Relaxed structures from a DFT study of a vacancy of Al at the 180° domain wall on (10-10) in wurtzite AlN

They can include metastable forms and reference structures, such as a clean host or a free molecule. Learned potentials proposed many of the starting structures, and made any amorphous part.

The defect with the wall at one place (Al215N216, charge -3), relaxed in r2SCAN+rVV10:
431
Lattice="14.9181 0 0 0 12.4148 0 -0.0006 1.5534 24.2525" pbc="T T T"
N 2.72 2.242 0.943
N 7.691 2.242 0.94
Al 9.611 2.242 0.948
N 12.664 2.242 0.939
N 2.721 5.346 0.941
N 7.69 5.346 0.938
Al 9.611 5.346 0.946
N 12.664 5.346 0.936
Al 14.585 5.346 0.946
N 12.664 8.45 0.938
N 2.72 8.451 0.942
N 7.691 8.45 0.939
Al 9.612 8.45 0.948
N 2.72 11.554 0.942
N 7.692 11.554 0.94
Al 9.612 11.554 0.948
N 12.664 11.554 0.939
Al 4.639 2.242 0.953
Al 14.585 2.242 0.951
Al 4.64 5.346 0.952
Al 4.639 8.451 0.952
Al 14.585 8.451 0.95
Al 4.639 11.554 0.953
Al 14.585 11.554 0.952
N 0.249 0.691 1.814
Al 2.137 0.69 1.813
N 5.222 0.691 1.818
Al 7.11 0.69 1.809
N 10.194 0.691 1.812
Al 12.083 0.69 1.807
N 0.25 3.796 1.808
Al 2.138 3.794 1.81
N 5.222 3.794 1.817
Al 7.109 3.794 1.807
N 10.193 3.795 1.81
Al 12.082 3.795 1.803
N 0.25 6.896 1.808
Al 2.138 6.898 1.81
N 5.222 6.898 1.817
Al 7.109 6.898 1.807
N 10.193 6.897 1.81
Al 12.082 6.898 1.803
N 0.249 10.002 1.814
Al 2.137 10.002 1.812
N 5.222 10.002 1.818
Al 7.11 10.002 1.809
N 10.194 10.002 1.812
Al 12.083 10.002 1.807
N 2.726 0.69 3.604
Al 4.62 0.69 3.62
N 7.7 0.691 3.601
Al 9.596 0.69 3.613
N 12.672 0.692 3.597
Al 14.569 0.69 3.618
N 2.727 3.795 3.602
Al 4.621 3.794 3.618
N 7.698 3.795 3.599
Al 9.593 3.795 3.61
N 12.67 3.797 3.593
Al 14.566 3.797 3.607
N 2.727 6.898 3.602
Al 4.621 6.899 3.618
N 7.698 6.898 3.599
Al 9.593 6.898 3.61
N 12.67 6.896 3.593
Al 14.566 6.896 3.607
N 2.726 10.003 3.604
Al 4.62 10.003 3.62
N 7.7 10.002 3.601
Al 9.596 10.003 3.613
N 12.672 10.001 3.597
Al 14.569 10.002 3.618
Al 2.137 2.242 4.509
N 5.214 2.243 4.5
Al 7.112 2.243 4.504
N 10.184 2.246 4.488
Al 12.084 2.245 4.497
N 0.24 2.252 4.481
N 0.239 5.346 4.49
Al 2.138 5.346 4.505
N 5.213 5.346 4.499
Al 7.111 5.346 4.503
N 10.184 5.346 4.492
Al 12.084 5.346 4.498
N 0.24 8.441 4.481
N 5.214 8.45 4.5
N 10.184 8.447 4.488
Al 12.084 8.448 4.497
Al 2.137 8.451 4.509
Al 7.112 8.45 4.504
N 0.238 11.554 4.494
Al 2.135 11.554 4.515
N 5.214 11.554 4.501
Al 7.112 11.554 4.507
N 10.188 11.554 4.49
Al 12.091 11.554 4.505
N 2.729 2.243 6.289
Al 4.621 2.239 6.306
N 7.702 2.246 6.285
Al 9.6 2.244 6.293
N 12.666 2.252 6.274
Al 14.566 2.251 6.286
N 2.727 5.347 6.288
Al 4.622 5.347 6.304
N 7.699 5.347 6.286
Al 9.597 5.347 6.297
N 12.669 5.347 6.28
Al 14.568 5.347 6.295
N 2.729 8.45 6.289
N 7.702 8.448 6.285
Al 9.6 8.449 6.293
N 12.666 8.441 6.274
Al 14.566 8.442 6.286
Al 4.621 8.455 6.306
N 2.725 11.554 6.295
Al 4.619 11.554 6.309
N 7.707 11.554 6.286
Al 9.606 11.554 6.298
N 12.673 11.554 6.283
Al 14.579 11.554 6.319
N 0.234 0.723 7.144
N 0.234 9.97 7.144
Al 2.122 0.688 7.214
N 5.223 0.69 7.184
Al 7.116 0.69 7.194
N 10.189 0.699 7.166
Al 12.093 0.694 7.191
N 0.239 3.801 7.173
Al 2.135 3.792 7.196
N 5.215 3.795 7.186
Al 7.112 3.794 7.192
N 10.184 3.797 7.179
Al 12.084 3.795 7.189
N 0.239 6.892 7.173
Al 2.135 6.901 7.196
N 5.215 6.898 7.186
Al 7.112 6.899 7.192
N 10.184 6.896 7.179
Al 12.084 6.899 7.189
Al 2.122 10.005 7.214
N 5.223 10.003 7.184
Al 7.116 10.003 7.194
N 10.189 9.995 7.166
Al 12.093 9.999 7.191
N 2.759 0.703 8.977
Al 4.637 0.685 8.997
N 7.706 0.7 8.97
Al 9.607 0.69 8.976
N 12.668 0.707 8.957
Al 14.578 0.668 8.999
N 2.729 3.797 8.977
Al 4.623 3.79 8.993
N 7.703 3.799 8.973
Al 9.603 3.793 8.986
N 12.667 3.799 8.968
Al 14.57 3.788 8.983
N 2.729 6.896 8.977
Al 4.623 6.903 8.993
N 7.703 6.895 8.974
Al 9.603 6.901 8.986
N 12.667 6.895 8.968
Al 14.57 6.906 8.983
N 2.76 9.991 8.976
Al 4.637 10.008 8.997
N 7.706 9.994 8.97
Al 9.607 10.004 8.976
N 12.668 9.987 8.958
Al 14.579 10.025 8.999
N 0.302 11.554 9.643
N 10.177 11.554 9.807
Al 2.132 2.23 9.879
N 5.228 2.247 9.876
Al 7.117 2.243 9.875
N 10.184 2.247 9.87
Al 12.087 2.234 9.874
N 0.242 2.255 9.861
N 0.235 5.347 9.858
Al 2.129 5.347 9.874
N 5.216 5.347 9.875
Al 7.11 5.347 9.873
N 10.183 5.347 9.871
Al 12.082 5.347 9.868
N 0.242 8.438 9.861
N 5.228 8.446 9.876
N 10.184 8.447 9.87
Al 2.132 8.463 9.878
Al 7.117 8.451 9.875
Al 12.087 8.46 9.874
Al 2.078 11.554 9.879
N 5.248 11.554 9.881
Al 7.153 11.554 9.894
Al 12.118 11.554 9.88
N 2.745 2.235 11.661
Al 4.619 2.226 11.68
Al 9.608 2.246 11.683
Al 14.564 2.219 11.682
N 7.716 2.254 11.66
N 12.665 2.267 11.654
N 2.733 5.347 11.664
Al 4.614 5.347 11.678
N 7.708 5.347 11.663
Al 9.599 5.347 11.677
N 12.667 5.348 11.657
Al 14.559 5.347 11.663
N 7.717 8.44 11.66
Al 9.609 8.448 11.683
N 12.666 8.428 11.654
N 2.745 8.459 11.661
Al 4.62 8.467 11.68
Al 14.565 8.475 11.683
N 2.734 11.554 11.663
Al 4.606 11.554 11.68
N 7.8 11.554 11.662
Al 9.798 11.555 11.675
N 12.34 11.556 11.653
N 0.217 3.823 12.526
Al 2.127 3.778 12.517
N 5.209 3.794 12.537
Al 7.125 3.792 12.528
N 10.175 3.808 12.547
Al 12.101 3.794 12.528
N 0.218 6.87 12.526
Al 2.128 6.915 12.517
N 5.209 6.899 12.537
Al 7.125 6.902 12.528
N 10.175 6.886 12.547
Al 12.101 6.901 12.528
Al 2.029 10.024 12.513
N 5.25 10.009 12.528
Al 7.182 10.02 12.526
Al 12.179 10.018 12.536
Al 2.029 13.084 12.513
N 5.25 13.1 12.528
Al 7.182 13.089 12.526
Al 12.178 13.092 12.536
N 0.216 0.841 12.64
N 0.216 9.853 12.639
N 10.161 9.951 12.58
N 10.16 13.158 12.58
Al 0.324 3.779 14.396
N 2.251 3.79 14.407
Al 5.301 3.793 14.409
N 7.225 3.796 14.414
Al 10.283 3.794 14.416
N 12.198 3.796 14.419
Al 0.324 6.915 14.396
N 2.251 6.904 14.407
Al 5.301 6.901 14.409
N 7.225 6.898 14.414
Al 10.284 6.901 14.416
N 12.199 6.898 14.419
Al 0.323 9.997 14.411
N 2.275 10.015 14.43
Al 5.309 10.005 14.398
N 7.233 10.002 14.42
Al 10.296 9.995 14.415
N 12.203 9.997 14.442
Al 0.323 13.111 14.411
N 2.275 13.094 14.43
Al 5.309 13.104 14.398
N 7.233 13.107 14.42
Al 10.295 13.114 14.415
N 12.203 13.113 14.442
Al 2.829 2.229 15.257
N 4.729 2.244 15.286
Al 7.813 2.242 15.269
Al 12.793 2.243 15.281
N 9.698 2.252 15.305
N 14.669 2.261 15.334
Al 2.822 5.347 15.254
N 4.719 5.347 15.286
Al 7.81 5.347 15.267
N 9.696 5.347 15.294
Al 12.791 5.347 15.268
N 14.675 5.347 15.286
N 4.729 8.45 15.286
N 9.698 8.443 15.304
N 14.669 8.434 15.334
Al 2.829 8.465 15.257
Al 7.813 8.453 15.269
Al 12.794 8.452 15.28
Al 2.842 11.555 15.267
N 4.743 11.555 15.291
Al 7.819 11.555 15.268
N 9.703 11.555 15.297
Al 12.803 11.555 15.268
N 14.677 11.554 15.327
Al 0.358 2.247 17.087
N 2.255 2.246 17.085
Al 5.322 2.243 17.069
N 7.219 2.245 17.08
Al 10.3 2.245 17.081
N 12.191 2.247 17.094
Al 0.352 5.347 17.069
N 2.249 5.347 17.075
Al 5.32 5.347 17.069
N 7.217 5.347 17.077
Al 10.3 5.347 17.076
N 12.195 5.347 17.082
Al 0.358 8.447 17.087
N 2.255 8.449 17.085
N 7.219 8.45 17.08
Al 10.3 8.45 17.081
N 12.191 8.447 17.094
Al 5.322 8.452 17.069
Al 0.361 11.555 17.081
N 2.258 11.555 17.096
Al 5.328 11.555 17.07
N 7.224 11.555 17.082
Al 10.304 11.555 17.074
N 12.195 11.555 17.091
Al 2.836 3.796 17.96
N 4.736 3.797 17.974
Al 7.807 3.796 17.962
N 9.705 3.799 17.98
Al 12.787 3.796 17.967
N 14.683 3.802 17.989
Al 2.836 6.898 17.96
N 4.736 6.898 17.974
Al 7.807 6.899 17.962
N 9.705 6.896 17.98
Al 12.787 6.898 17.967
N 14.683 6.892 17.989
Al 2.838 10.002 17.963
N 4.739 10.002 17.976
Al 7.809 10.003 17.962
N 9.706 10.002 17.979
Al 12.787 10.004 17.964
N 14.685 10.001 17.991
Al 2.838 13.107 17.963
N 4.739 13.107 17.976
Al 7.809 13.106 17.962
N 9.706 13.107 17.979
Al 12.787 13.106 17.965
N 14.685 13.109 17.991
Al 0.352 3.798 19.767
N 2.252 3.797 19.769
Al 5.322 3.796 19.759
N 7.221 3.796 19.766
Al 10.296 3.796 19.763
N 12.194 3.797 19.771
Al 0.352 6.896 19.767
N 2.252 6.898 19.769
Al 5.322 6.899 19.759
N 7.221 6.899 19.766
Al 10.296 6.898 19.763
N 12.194 6.898 19.771
Al 0.353 10.003 19.767
N 2.253 10.002 19.772
Al 5.323 10.003 19.76
N 7.222 10.003 19.767
Al 10.297 10.003 19.761
N 12.195 10.003 19.771
Al 0.353 13.107 19.768
N 2.253 13.108 19.772
Al 5.323 13.107 19.76
N 7.222 13.107 19.767
Al 10.297 13.106 19.762
N 12.195 13.107 19.771
Al 7.812 2.244 20.649
Al 7.811 5.347 20.649
Al 7.812 8.451 20.649
Al 7.812 11.555 20.649
Al 2.841 2.245 20.651
N 4.737 2.244 20.663
N 9.707 2.244 20.663
Al 12.787 2.244 20.651
N 14.683 2.246 20.668
Al 2.841 5.347 20.651
N 4.737 5.347 20.663
N 9.706 5.347 20.664
Al 12.787 5.347 20.653
N 14.682 5.347 20.67
N 14.683 8.449 20.667
Al 2.841 8.45 20.651
N 4.737 8.45 20.663
N 9.707 8.451 20.662
Al 12.787 8.451 20.65
Al 2.841 11.555 20.651
N 4.737 11.555 20.663
N 9.707 11.555 20.663
Al 12.787 11.555 20.651
N 14.683 11.555 20.669
N 7.212 2.244 22.448
N 12.185 2.244 22.45
N 7.212 5.347 22.448
N 7.212 8.451 22.448
N 12.184 8.451 22.449
N 7.212 11.555 22.448
N 12.185 11.555 22.45
Al 0.353 2.244 22.46
N 2.242 2.245 22.451
Al 5.324 2.244 22.458
Al 10.297 2.244 22.457
Al 0.353 5.347 22.461
N 2.242 5.347 22.451
Al 5.324 5.347 22.458
Al 10.296 5.347 22.457
N 12.184 5.347 22.45
Al 0.353 8.451 22.459
N 2.242 8.451 22.451
Al 5.324 8.451 22.457
Al 10.297 8.452 22.456
Al 0.353 11.555 22.461
N 2.242 11.555 22.451
Al 5.324 11.555 22.458
Al 10.297 11.555 22.457
Al 2.823 3.796 23.318
N 4.743 3.796 23.325
Al 7.793 3.796 23.315
N 9.713 3.796 23.322
Al 12.768 3.795 23.315
N 14.688 3.796 23.325
Al 2.823 6.899 23.317
N 4.743 6.899 23.325
Al 7.793 6.899 23.314
N 9.713 6.9 23.321
Al 12.768 6.9 23.313
N 14.687 6.899 23.322
Al 2.822 10.003 23.317
N 4.743 10.003 23.325
Al 7.794 10.003 23.314
N 9.713 10.003 23.322
Al 12.768 10.003 23.314
N 14.688 10.003 23.324
Al 2.822 13.107 23.318
N 4.743 13.107 23.325
Al 7.794 13.107 23.315
N 9.714 13.107 23.322
Al 12.768 13.107 23.315
N 14.689 13.107 23.325

The defect with the wall at one place (Al215N216, charge -3), relaxed in r2SCAN+rVV10:
431
Lattice="14.9181 0 0 0 12.4148 0 -0.0006 1.5534 24.2525" pbc="T T T"
N 2.719 2.242 0.942
N 7.69 2.242 0.94
Al 9.61 2.242 0.948
N 12.663 2.242 0.939
N 2.72 5.346 0.941
N 7.689 5.346 0.939
Al 9.609 5.346 0.946
N 12.663 5.346 0.936
Al 14.584 5.346 0.946
N 12.663 8.45 0.938
N 2.719 8.451 0.942
N 7.69 8.45 0.939
Al 9.61 8.45 0.947
N 2.719 11.554 0.942
N 7.69 11.554 0.94
Al 9.611 11.554 0.948
N 12.664 11.554 0.939
Al 4.638 2.242 0.952
Al 14.584 2.242 0.951
Al 4.638 5.346 0.951
Al 4.638 8.451 0.952
Al 14.584 8.451 0.95
Al 4.638 11.554 0.952
Al 14.584 11.554 0.952
N 0.249 0.691 1.814
Al 2.137 0.69 1.813
N 5.221 0.691 1.817
Al 7.109 0.69 1.809
N 10.194 0.691 1.811
Al 12.083 0.69 1.808
N 0.25 3.796 1.808
Al 2.137 3.794 1.81
N 5.221 3.794 1.816
Al 7.108 3.794 1.807
N 10.193 3.795 1.809
Al 12.082 3.795 1.804
N 0.25 6.896 1.808
Al 2.138 6.898 1.81
N 5.221 6.898 1.816
Al 7.108 6.898 1.807
N 10.193 6.897 1.809
Al 12.081 6.898 1.803
N 0.249 10.002 1.813
Al 2.137 10.002 1.812
N 5.221 10.002 1.817
Al 7.109 10.002 1.809
N 10.194 10.002 1.811
Al 12.083 10.002 1.807
N 2.728 0.69 3.604
Al 4.621 0.69 3.62
N 7.701 0.691 3.6
Al 9.597 0.69 3.612
N 12.673 0.692 3.597
Al 14.57 0.69 3.618
N 2.729 3.795 3.601
Al 4.622 3.794 3.618
N 7.7 3.795 3.599
Al 9.595 3.795 3.609
N 12.672 3.797 3.593
Al 14.568 3.797 3.607
N 2.729 6.898 3.601
Al 4.622 6.899 3.618
N 7.7 6.898 3.599
Al 9.595 6.897 3.609
N 12.672 6.896 3.593
Al 14.568 6.896 3.607
N 2.728 10.003 3.604
Al 4.621 10.003 3.619
N 7.701 10.002 3.6
Al 9.597 10.003 3.612
N 12.673 10.001 3.597
Al 14.57 10.002 3.618
Al 2.139 2.242 4.51
N 5.216 2.243 4.499
Al 7.114 2.243 4.504
N 10.187 2.246 4.487
Al 12.087 2.245 4.498
N 0.242 2.251 4.482
N 0.242 5.346 4.49
Al 2.141 5.346 4.505
N 5.215 5.346 4.498
Al 7.113 5.346 4.503
N 10.186 5.346 4.492
Al 12.087 5.346 4.499
N 0.242 8.442 4.482
N 5.216 8.45 4.499
N 10.187 8.447 4.487
Al 12.087 8.448 4.498
Al 2.14 8.451 4.51
Al 7.114 8.45 4.503
N 0.241 11.554 4.495
Al 2.137 11.554 4.516
N 5.216 11.554 4.501
Al 7.115 11.554 4.507
N 10.191 11.554 4.49
Al 12.093 11.554 4.505
N 2.732 2.243 6.29
Al 4.625 2.239 6.306
N 7.705 2.246 6.284
Al 9.604 2.245 6.291
N 12.671 2.252 6.274
Al 14.571 2.251 6.288
N 2.731 5.347 6.288
Al 4.626 5.347 6.303
N 7.703 5.347 6.285
Al 9.601 5.347 6.296
N 12.673 5.347 6.28
Al 14.572 5.347 6.296
N 7.705 8.447 6.284
Al 9.604 8.448 6.291
N 12.671 8.441 6.274
Al 14.571 8.442 6.288
N 2.732 8.45 6.29
Al 4.625 8.454 6.306
N 2.728 11.554 6.295
Al 4.622 11.554 6.309
N 7.711 11.554 6.286
Al 9.61 11.554 6.297
N 12.677 11.554 6.283
Al 14.583 11.554 6.319
N 0.239 0.722 7.147
N 0.239 9.971 7.147
Al 2.128 0.688 7.217
N 5.227 0.69 7.183
Al 7.12 0.69 7.194
N 10.194 0.7 7.163
Al 12.098 0.694 7.192
N 0.243 3.801 7.175
Al 2.14 3.792 7.197
N 5.22 3.795 7.186
Al 7.117 3.794 7.193
N 10.189 3.797 7.178
Al 12.09 3.794 7.19
N 0.243 6.892 7.175
Al 2.14 6.901 7.197
N 5.22 6.898 7.186
Al 7.117 6.899 7.193
N 10.189 6.896 7.178
Al 12.09 6.899 7.19
Al 2.128 10.005 7.217
N 5.227 10.003 7.183
Al 7.12 10.003 7.194
N 10.194 9.993 7.163
Al 12.098 9.999 7.192
N 2.765 0.7 8.98
Al 4.643 0.684 8.996
N 7.713 0.702 8.968
Al 9.611 0.692 8.971
N 12.675 0.706 8.96
Al 14.586 0.667 9.001
N 2.736 3.798 8.976
Al 4.628 3.791 8.991
N 7.711 3.8 8.973
Al 9.609 3.793 8.983
N 12.674 3.797 8.969
Al 14.577 3.787 8.985
N 2.736 6.896 8.976
Al 4.628 6.903 8.991
N 7.711 6.894 8.973
Al 9.609 6.901 8.983
N 12.674 6.896 8.969
Al 14.577 6.907 8.985
N 2.765 9.993 8.98
Al 4.643 10.009 8.996
N 7.713 9.992 8.968
Al 9.611 10.002 8.971
N 12.675 9.988 8.96
Al 14.586 10.026 9.001
N 0.302 11.554 9.658
N 10.177 11.554 9.795
Al 2.144 2.23 9.885
N 5.238 2.247 9.873
Al 7.127 2.243 9.877
N 10.191 2.247 9.87
Al 12.098 2.234 9.88
N 0.252 2.255 9.863
N 0.243 5.347 9.86
Al 2.139 5.347 9.88
N 5.223 5.347 9.876
Al 7.119 5.347 9.877
N 10.191 5.347 9.87
Al 12.092 5.347 9.873
N 0.252 8.439 9.863
N 5.238 8.446 9.873
Al 7.127 8.45 9.877
N 10.191 8.446 9.87
Al 2.144 8.463 9.885
Al 12.098 8.46 9.88
Al 2.083 11.554 9.894
N 5.264 11.554 9.88
Al 7.172 11.554 9.898
Al 12.12 11.554 9.88
N 2.762 2.244 11.66
Al 4.641 2.232 11.673
Al 14.586 2.208 11.682
N 7.711 2.255 11.663
Al 9.611 2.25 11.676
N 12.673 2.259 11.66
N 2.733 5.347 11.669
Al 4.624 5.347 11.674
N 7.708 5.347 11.666
Al 9.609 5.347 11.671
N 12.667 5.347 11.66
Al 14.571 5.347 11.661
N 2.762 8.449 11.661
N 7.711 8.439 11.663
Al 9.611 8.443 11.676
N 12.673 8.435 11.66
Al 4.641 8.462 11.673
Al 14.586 8.486 11.682
N 2.757 11.554 11.667
Al 4.633 11.554 11.671
N 7.801 11.554 11.668
Al 9.845 11.554 11.67
N 12.263 11.554 11.666
Al 2.121 3.777 12.545
Al 2.121 6.917 12.545
Al 2.074 10.019 12.546
Al 7.167 10.021 12.547
Al 2.074 13.089 12.546
Al 7.167 13.087 12.547
N 0.235 3.824 12.552
N 5.224 3.797 12.568
Al 7.114 3.793 12.556
N 10.191 3.808 12.568
Al 12.092 3.791 12.551
N 0.235 6.87 12.552
N 5.224 6.897 12.568
Al 7.114 6.9 12.556
N 10.191 6.886 12.568
Al 12.092 6.902 12.551
N 10.174 9.937 12.605
N 5.26 10.006 12.564
Al 12.114 10.007 12.555
N 5.26 13.103 12.564
Al 12.115 13.102 12.555
N 10.174 13.171 12.605
N 0.294 0.861 12.669
N 0.294 9.833 12.669
Al 14.574 3.782 14.346
Al 14.574 6.912 14.346
Al 4.632 10.007 14.349
Al 14.577 10.008 14.327
Al 4.632 13.102 14.349
Al 14.577 13.101 14.327
N 2.726 3.79 14.354
Al 4.612 3.79 14.356
N 7.715 3.798 14.356
Al 9.606 3.795 14.361
N 12.678 3.796 14.356
N 2.726 6.904 14.354
Al 4.612 6.904 14.356
N 7.715 6.896 14.356
Al 9.606 6.899 14.361
N 12.678 6.898 14.356
N 2.762 10.008 14.366
N 7.717 10 14.37
Al 9.605 9.993 14.368
N 12.675 9.998 14.376
N 2.762 13.101 14.366
N 7.717 13.109 14.37
Al 9.605 13.116 14.368
N 12.675 13.111 14.376
Al 2.121 2.225 15.199
N 5.214 2.247 15.227
Al 7.127 2.243 15.214
Al 12.108 2.24 15.221
N 0.219 5.347 15.231
Al 2.135 5.347 15.204
N 5.201 5.347 15.226
Al 7.122 5.347 15.212
N 10.18 5.347 15.237
Al 12.106 5.347 15.215
N 5.213 8.447 15.227
Al 2.121 8.469 15.2
Al 7.127 8.451 15.214
Al 12.108 8.454 15.221
Al 2.143 11.555 15.203
N 5.226 11.554 15.23
Al 7.136 11.554 15.218
N 10.175 11.554 15.239
Al 12.106 11.554 15.21
N 0.208 2.257 15.276
N 10.178 2.255 15.25
N 0.208 8.437 15.276
N 10.178 8.439 15.25
N 0.228 11.554 15.251
Al 0.331 2.247 17.115
N 2.254 2.243 17.106
Al 5.3 2.243 17.094
N 7.222 2.245 17.107
Al 10.281 2.247 17.109
N 12.196 2.247 17.118
Al 0.327 5.347 17.097
N 2.249 5.347 17.099
Al 5.298 5.347 17.096
N 7.22 5.347 17.102
Al 10.281 5.347 17.102
N 12.198 5.347 17.109
Al 0.331 8.448 17.115
N 7.222 8.449 17.107
Al 10.281 8.448 17.109
N 12.196 8.448 17.118
N 2.254 8.452 17.106
Al 5.3 8.451 17.094
Al 0.333 11.555 17.099
N 2.254 11.555 17.11
Al 5.304 11.555 17.094
N 7.226 11.555 17.111
Al 10.281 11.555 17.101
N 12.194 11.555 17.113
Al 2.83 3.794 17.951
N 4.721 3.796 17.977
Al 7.805 3.796 17.956
N 9.692 3.799 17.985
Al 12.784 3.796 17.963
N 14.668 3.802 17.995
Al 2.83 6.9 17.951
N 4.721 6.898 17.977
Al 7.805 6.898 17.956
N 9.692 6.895 17.985
Al 12.784 6.898 17.963
N 14.668 6.892 17.995
Al 2.833 10.004 17.952
N 4.724 10.003 17.978
Al 7.807 10.002 17.957
N 9.694 10.002 17.983
Al 12.784 10.004 17.958
N 14.669 10.004 17.993
Al 2.833 13.106 17.952
N 4.724 13.107 17.978
Al 7.807 13.107 17.957
N 9.694 13.108 17.983
Al 12.784 13.105 17.959
N 14.669 13.106 17.993
Al 0.349 3.798 19.773
N 2.246 3.796 19.768
Al 5.318 3.796 19.763
N 7.215 3.796 19.766
Al 10.292 3.797 19.769
N 12.188 3.797 19.772
Al 0.349 6.897 19.773
N 2.246 6.898 19.768
Al 5.318 6.899 19.763
N 7.215 6.898 19.766
Al 10.292 6.898 19.769
N 12.188 6.898 19.773
Al 0.35 10.004 19.77
N 2.247 10.003 19.77
Al 5.319 10.003 19.763
N 7.216 10.002 19.768
Al 10.294 10.003 19.767
N 12.189 10.003 19.771
Al 0.35 13.106 19.77
N 2.247 13.107 19.77
Al 5.319 13.107 19.763
N 7.216 13.107 19.768
Al 10.294 13.107 19.767
N 12.189 13.107 19.771
Al 2.834 2.244 20.648
Al 7.805 2.244 20.648
Al 12.781 2.243 20.65
Al 2.835 5.347 20.648
Al 7.805 5.347 20.648
Al 2.834 8.451 20.648
Al 7.805 8.451 20.648
Al 12.781 8.452 20.649
Al 2.835 11.555 20.648
Al 7.806 11.555 20.648
Al 12.781 11.555 20.65
N 4.731 2.244 20.662
N 9.702 2.244 20.664
N 14.677 2.244 20.668
N 4.731 5.347 20.663
N 9.701 5.347 20.666
Al 12.781 5.347 20.652
N 14.677 5.347 20.672
N 4.731 8.451 20.662
N 9.702 8.451 20.663
N 14.677 8.451 20.667
N 4.732 11.555 20.663
N 9.702 11.555 20.664
N 14.677 11.555 20.669
N 7.208 2.244 22.449
N 7.208 5.347 22.449
N 7.208 8.451 22.448
N 12.181 8.452 22.45
N 7.208 11.555 22.449
Al 0.35 2.244 22.46
N 2.238 2.244 22.45
Al 5.32 2.244 22.458
Al 10.294 2.244 22.458
N 12.181 2.244 22.451
Al 0.35 5.347 22.462
N 2.239 5.347 22.451
Al 5.32 5.347 22.458
Al 10.293 5.347 22.459
N 12.181 5.347 22.451
Al 0.35 8.452 22.459
N 2.238 8.451 22.45
Al 5.32 8.451 22.457
Al 10.293 8.452 22.457
Al 0.35 11.555 22.461
N 2.238 11.555 22.451
Al 5.32 11.555 22.457
Al 10.294 11.555 22.457
N 12.181 11.555 22.451
Al 2.82 3.795 23.317
N 4.74 3.796 23.325
Al 7.79 3.796 23.315
N 9.71 3.795 23.322
Al 12.766 3.795 23.316
N 14.685 3.795 23.325
Al 2.82 6.9 23.316
N 4.74 6.899 23.324
Al 7.79 6.899 23.314
N 9.71 6.9 23.321
Al 12.765 6.9 23.313
N 14.685 6.9 23.322
Al 2.82 10.003 23.317
N 4.74 10.003 23.324
Al 7.79 10.003 23.314
N 9.71 10.003 23.322
Al 12.766 10.004 23.315
N 14.686 10.003 23.324
Al 2.82 13.107 23.317
N 4.74 13.107 23.325
Al 7.791 13.107 23.315
N 9.71 13.107 23.322
Al 12.766 13.107 23.316
N 14.686 13.107 23.325
